Relaxed structures from a DFT study of Nb-Si divacancy in NbSi2 (P6222)

They can include metastable forms and reference structures, such as a clean host or a free molecule. Learned potentials proposed many of the starting structures, and made any amorphous part.

A periodic cell (Nb53Si107), relaxed in r2SCAN:
160
Lattice="0 0 13.1637 14.3827 0 0 7.1914 12.4558 0" pbc="T T T"
Si 5.929 0.646 1.099
Si 10.717 0.651 1.096
Nb 3.671 2.13 1.094
Nb 8.39 2.069 1.097
Si 13.825 2.445 1.096
Si 10.879 3.438 1.085
Si 6.079 3.502 1.099
Si 15.839 3.608 1.096
Si 8.375 4.807 1.084
Si 3.619 4.857 1.096
Nb 6.023 6.245 1.096
Nb 10.788 6.228 1.097
Nb 15.666 6.265 1.097
Si 13.242 7.515 1.108
Si 8.484 7.666 1.096
Si 18.059 7.665 1.093
Si 5.954 9 1.107
Si 10.747 8.972 1.096
Si 15.51 8.963 1.093
Nb 8.391 10.38 1.095
Nb 13.179 10.376 1.096
Nb 17.973 10.382 1.094
Si 15.645 11.8 1.096
Si 10.733 11.861 1.084
Si 20.403 11.854 1.107
Si 12.074 2.701 3.211
Si 12.07 5.428 3.213
Si 7.193 11.21 3.236
Si 4.798 1.307 3.294
Si 9.591 1.304 3.29
Si 14.366 1.326 3.267
Si 2.386 2.751 3.271
Si 7.207 2.827 3.295
Nb 4.821 4.146 3.293
Nb 9.614 4.115 3.268
Nb 14.417 4.112 3.294
Si 7.219 5.458 3.284
Si 16.805 5.453 3.293
Si 14.371 6.917 3.261
Si 4.809 6.987 3.29
Si 9.61 6.967 3.295
Nb 7.198 8.303 3.29
Nb 11.993 8.295 3.288
Nb 16.782 8.287 3.281
Si 9.594 9.615 3.289
Si 14.377 9.601 3.284
Si 19.184 9.625 3.284
Si 16.769 11.125 3.286
Si 11.964 11.151 3.267
Nb 9.582 12.446 3.329
Nb 14.379 12.439 3.293
Nb 19.144 12.437 3.328
Si 10.875 4.811 5.437
Si 3.643 0.662 5.484
Si 8.442 0.655 5.483
Si 13.236 0.669 5.482
Nb 5.995 2.077 5.485
Nb 10.78 2.074 5.492
Nb 15.577 2.085 5.505
Si 3.532 3.49 5.474
Si 8.352 3.49 5.48
Si 13.121 3.489 5.467
Si 6.062 4.809 5.488
Si 15.631 4.799 5.471
Nb 3.604 6.229 5.484
Nb 8.399 6.226 5.484
Nb 13.187 6.225 5.487
Si 10.737 7.642 5.477
Si 15.514 7.64 5.47
Si 5.943 7.651 5.484
Si 8.448 8.969 5.481
Si 13.241 8.956 5.481
Si 18.037 8.961 5.48
Nb 5.996 10.386 5.473
Nb 10.779 10.392 5.478
Nb 15.57 10.376 5.484
Si 8.324 11.812 5.487
Si 13.119 11.793 5.482
Si 17.91 11.793 5.493
Si 1.129 0.66 7.689
Si 5.93 0.659 7.679
Si 10.731 0.659 7.678
Nb 3.598 2.077 7.684
Nb 8.389 2.076 7.678
Nb 13.187 2.076 7.678
Si 6.055 3.494 7.679
Si 10.85 3.493 7.678
Si 15.647 3.497 7.678
Si 3.538 4.809 7.678
Si 8.343 4.806 7.678
Si 13.122 4.799 7.667
Nb 5.999 6.231 7.678
Nb 10.789 6.224 7.67
Nb 15.584 6.228 7.672
Si 8.455 7.648 7.678
Si 13.243 7.642 7.678
Si 18.04 7.647 7.676
Si 5.937 8.972 7.678
Si 10.732 8.963 7.678
Si 15.522 8.957 7.676
Nb 8.389 10.382 7.686
Nb 13.185 10.379 7.678
Nb 17.979 10.378 7.678
Si 10.843 11.799 7.677
Si 15.64 11.797 7.678
Si 20.436 11.801 7.677
Nb 14.389 4.143 9.85
Nb 2.397 0.003 9.869
Si 4.785 1.31 9.886
Si 9.58 1.309 9.863
Si 14.377 1.313 9.888
Si 2.384 2.832 9.884
Si 7.191 2.834 9.875
Si 11.993 2.822 9.873
Nb 4.8 4.158 9.871
Nb 9.596 4.15 9.882
Si 7.201 5.472 9.872
Si 11.995 5.454 9.868
Si 16.775 5.464 9.882
Si 4.8 6.995 9.867
Si 9.595 6.982 9.874
Si 14.382 6.974 9.871
Nb 7.195 8.312 9.871
Nb 11.993 8.29 9.877
Nb 16.783 8.304 9.87
Si 9.591 9.628 9.878
Si 14.377 9.616 9.873
Si 19.184 9.639 9.876
Si 11.98 11.14 9.875
Si 16.775 11.134 9.872
Si 7.207 11.163 9.918
Nb 14.375 12.447 9.872
Nb 19.173 12.45 9.864
Nb 10.755 2.055 12.027
Nb 13.174 6.226 12.026
Si 3.588 0.682 12.095
Si 8.431 0.655 12.07
Si 13.171 0.8 12.144
Nb 5.98 2.085 12.075
Nb 15.564 2.124 12.062
Si 3.538 3.522 12.063
Si 8.339 3.496 12.071
Si 13.127 3.474 12.088
Si 6.059 4.822 12.065
Si 10.908 4.775 12.12
Si 15.561 4.841 12.085
Nb 8.393 6.233 12.066
Nb 17.987 6.253 12.062
Si 5.94 7.673 12.071
Si 10.727 7.652 12.066
Si 15.517 7.652 12.061
Si 13.243 8.937 12.088
Si 8.442 8.989 12.06
Si 18.038 8.979 12.06
Nb 10.784 10.389 12.067
Nb 15.566 10.384 12.062
Nb 20.358 10.42 12.087
Si 13.107 11.801 12.072
Si 17.911 11.806 12.066
Si 8.34 11.889 12.142

A periodic cell (Nb53Si107), relaxed in r2SCAN:
160
Lattice="0 0 13.1637 14.3827 0 0 7.1914 12.4558 0" pbc="T T T"
Si 10.498 0.614 1.134
Si 1.162 0.731 1.103
Si 5.912 0.66 1.106
Nb 8.299 2.032 1.107
Nb 3.619 2.105 1.088
Si 6.055 3.515 1.103
Si 15.663 3.526 1.078
Si 3.536 4.818 1.093
Si 8.442 4.757 1.095
Si 13.173 4.845 1.102
Nb 5.995 6.235 1.096
Nb 10.779 6.249 1.095
Nb 15.593 6.245 1.093
Si 8.441 7.647 1.101
Si 13.229 7.632 1.104
Si 18.035 7.653 1.101
Si 5.92 8.974 1.103
Si 10.714 8.953 1.095
Si 15.513 8.962 1.099
Nb 8.361 10.411 1.092
Nb 13.163 10.375 1.098
Nb 17.957 10.386 1.105
Si 10.814 11.816 1.083
Si 15.569 11.757 1.109
Si 20.415 11.804 1.162
Si 12.574 1.803 1.252
Si 11.97 5.406 3.228
Nb 2.4 0.018 3.275
Nb 7.166 0.006 3.301
Si 4.769 1.345 3.297
Si 9.572 1.407 3.299
Si 2.292 2.776 3.261
Si 7.181 2.849 3.301
Nb 4.784 4.163 3.292
Nb 9.596 4.162 3.338
Nb 14.397 4.228 3.299
Si 7.203 5.46 3.273
Si 16.788 5.475 3.289
Si 4.799 6.999 3.29
Si 9.581 7.002 3.294
Si 14.379 6.993 3.28
Nb 7.182 8.34 3.294
Nb 11.979 8.311 3.291
Nb 16.774 8.315 3.291
Si 9.573 9.647 3.286
Si 14.37 9.629 3.295
Si 19.168 9.633 3.298
Si 7.167 11.233 3.314
Si 11.954 11.162 3.283
Si 16.762 11.158 3.311
Nb 19.083 12.447 3.304
Si 11.982 2.829 3.36
Si 13.26 0.684 5.41
Si 8.305 11.836 5.45
Si 3.646 0.657 5.48
Si 8.441 0.658 5.489
Nb 1.204 2.075 5.511
Nb 5.99 2.076 5.49
Nb 10.771 2.062 5.529
Si 13.169 3.418 5.454
Si 3.518 3.491 5.464
Si 8.338 3.491 5.494
Si 6.052 4.813 5.482
Si 10.852 4.793 5.495
Si 15.65 4.81 5.481
Nb 3.606 6.232 5.486
Nb 8.397 6.216 5.48
Nb 13.189 6.207 5.457
Si 5.936 7.649 5.488
Si 10.731 7.637 5.481
Si 15.521 7.649 5.486
Si 8.449 8.968 5.482
Si 13.231 8.957 5.484
Si 18.031 8.963 5.49
Nb 5.989 10.368 5.493
Nb 10.777 10.38 5.487
Nb 15.565 10.377 5.495
Si 13.113 11.799 5.489
Si 17.913 11.8 5.512
Si 20.422 11.825 7.647
Si 1.129 0.663 7.678
Si 5.934 0.657 7.682
Si 10.725 0.651 7.705
Nb 3.588 2.079 7.668
Nb 8.388 2.075 7.697
Nb 13.173 2.071 7.681
Si 6.055 3.494 7.683
Si 10.858 3.495 7.699
Si 15.63 3.491 7.671
Si 3.542 4.806 7.672
Si 8.337 4.81 7.684
Si 13.126 4.801 7.67
Nb 5.994 6.227 7.685
Nb 10.789 6.225 7.689
Nb 15.582 6.227 7.674
Si 8.448 7.645 7.68
Si 13.238 7.629 7.672
Si 18.039 7.647 7.681
Si 5.936 8.966 7.686
Si 10.725 8.959 7.678
Si 15.519 8.958 7.682
Nb 8.386 10.383 7.673
Nb 13.179 10.377 7.68
Nb 17.976 10.377 7.69
Si 10.837 11.8 7.675
Si 15.637 11.8 7.687
Nb 2.399 0.006 9.872
Nb 7.195 0.009 9.881
Nb 11.989 0.003 9.878
Si 4.798 1.328 9.874
Si 9.622 1.342 9.909
Si 14.394 1.329 9.856
Si 12.008 2.843 9.905
Si 2.41 2.853 9.86
Si 7.208 2.852 9.895
Nb 4.807 4.167 9.875
Nb 9.6 4.153 9.88
Nb 14.396 4.169 9.862
Si 11.98 5.449 9.915
Si 7.203 5.476 9.881
Si 16.793 5.483 9.868
Si 4.802 7 9.872
Si 9.589 6.98 9.881
Si 14.383 6.98 9.869
Nb 7.196 8.319 9.876
Nb 11.988 8.301 9.87
Nb 16.785 8.315 9.873
Si 9.587 9.626 9.874
Si 14.379 9.62 9.872
Si 19.188 9.639 9.886
Si 11.984 11.146 9.872
Si 16.782 11.149 9.883
Si 7.185 11.151 9.873
Nb 1.225 2.1 12.028
Si 3.652 0.669 12.066
Si 8.45 0.653 12.075
Si 13.253 0.75 12.061
Nb 6.006 2.079 12.076
Nb 10.865 2.051 12.135
Si 13.232 3.398 12.141
Si 3.555 3.509 12.066
Si 8.41 3.482 12.11
Si 10.851 4.739 12.147
Si 6.076 4.816 12.07
Si 15.659 4.819 12.058
Nb 3.617 6.244 12.063
Nb 8.396 6.231 12.076
Nb 13.211 6.211 12.078
Si 10.737 7.631 12.057
Si 15.525 7.65 12.061
Si 5.942 7.667 12.072
Si 8.452 8.963 12.078
Si 13.242 8.951 12.068
Si 18.039 8.974 12.071
Nb 10.79 10.38 12.067
Nb 15.573 10.374 12.064
Nb 20.379 10.42 12.092
Si 8.343 11.833 12.086
Si 13.124 11.796 12.067
Si 17.93 11.802 12.079
